Relaxed surfaces of ScHf3Si4 (Pmm2)

Miller indices refer to the conventional cell with roughly a = 3.8 Å, b = 3.7 Å, c = 9.8 Å. A slab's termination, or an adsorbate's site, needn't be the most stable one. Unless it was free, the lattice is the bulk crystal's, which may come from another functional.

A (001) slab with H added as an adsorbate (1 H, 6 Hf, 2 Sc and 8 Si atoms), relaxed in RPBE with the first 8 atoms held:
17
Lattice="3.7584 3.7805 0 -3.7584 3.7805 0 0 0 22.8207" pbc="T T F"
Sc 0 0 6.355
Sc 0 3.78 6.355
Si -1.879 1.89 6.827
Si 1.879 1.89 6.827
Si 0 1.89 8.465
Si 0 5.671 8.465
Hf -1.879 3.78 9.137
Hf 1.879 3.78 9.137
Hf 0 1.934 11.195
Hf 0 5.627 11.195
Si -1.978 3.78 11.912
Si 1.978 3.78 11.912
Si 0 3.78 13.435
Hf -1.879 1.89 13.997
Hf 1.879 1.89 13.997
Si 0 0 15.049
H 0 0 16.581

A (001) slab with H added as an adsorbate (1 H, 6 Hf, 2 Sc and 8 Si atoms), relaxed in RPBE with the first 8 atoms held:
17
Lattice="3.7584 3.7805 0 -3.7584 3.7805 0 0 0 22.8207" pbc="T T F"
Si 0 0 6.527
Hf -1.879 1.89 6.45
Hf 1.879 1.89 6.45
Si 0 3.78 6.527
Si -1.879 3.78 8.456
Si 1.879 3.78 8.456
Hf 0 1.89 9.12
Hf 0 5.671 9.12
Hf -1.878 3.78 11.192
Hf 1.882 3.78 11.249
Si 0.002 1.89 11.836
Si 0.002 5.669 11.836
Si -1.878 2.024 13.436
Si -1.878 5.534 13.437
Sc 0.195 3.779 14.095
Sc 3.565 3.78 14.096
H 1.88 3.78 15.326

A (001) slab with H added as an adsorbate (1 H, 6 Hf, 2 Sc and 8 Si atoms), relaxed in RPBE with the first 8 atoms held:
17
Lattice="3.7584 3.7805 0 -3.7584 3.7805 0 0 0 22.8207" pbc="T T F"
Sc 0 0 6.355
Sc 0 3.78 6.355
Si -1.879 1.89 6.827
Si 1.879 1.89 6.827
Si 0 1.89 8.465
Si 0 5.671 8.465
Hf -1.879 3.78 9.137
Hf 1.879 3.78 9.137
Hf 0 5.671 11.193
Hf 0 1.89 11.26
Si -1.879 3.78 11.844
Si 1.879 3.78 11.844
Si 0 3.953 13.56
Si 0 7.389 13.56
Hf -1.704 1.89 13.968
Hf 1.704 1.89 13.968
H 0 1.89 15.16

A (001) slab with N added as an adsorbate (6 Hf, 1 N, 2 Sc and 8 Si atoms), relaxed in RPBE with the first 8 atoms held:
17
Lattice="3.7584 3.7805 0 -3.7584 3.7805 0 0 0 22.8207" pbc="T T F"
Sc 0 0 6.355
Sc 0 3.78 6.355
Si -1.879 1.89 6.827
Si 1.879 1.89 6.827
Si 0 1.89 8.465
Si 0 5.671 8.465
Hf -1.879 3.78 9.137
Hf 1.879 3.78 9.137
Hf 0 1.939 11.179
Hf 0 5.582 11.193
Si -2.004 3.746 11.919
Si 2.004 3.746 11.919
Si 0 3.827 13.366
Hf -1.661 1.738 14.072
Hf 1.661 1.738 14.072
Si 0 7.057 14.912
N 0 1.223 15.221

A (001) slab (6 Hf, 2 Sc and 8 Si atoms), relaxed in RPBE with the first 8 atoms held:
16
Lattice="3.7584 3.7805 0 -3.7584 3.7805 0 0 0 22.8207" pbc="T T F"
Sc 0 0 6.355
Sc 0 3.78 6.355
Si -1.879 1.89 6.827
Si 1.879 1.89 6.827
Si 0 1.89 8.465
Si 0 5.671 8.465
Hf -1.879 3.78 9.137
Hf 1.879 3.78 9.137
Hf 0 1.949 11.202
Hf 0 5.615 11.207
Si -1.975 3.783 11.897
Si 1.975 3.783 11.897
Si 0 3.781 13.45
Hf -1.879 5.67 13.948
Hf 1.879 5.67 13.948
Si 0 7.557 14.562
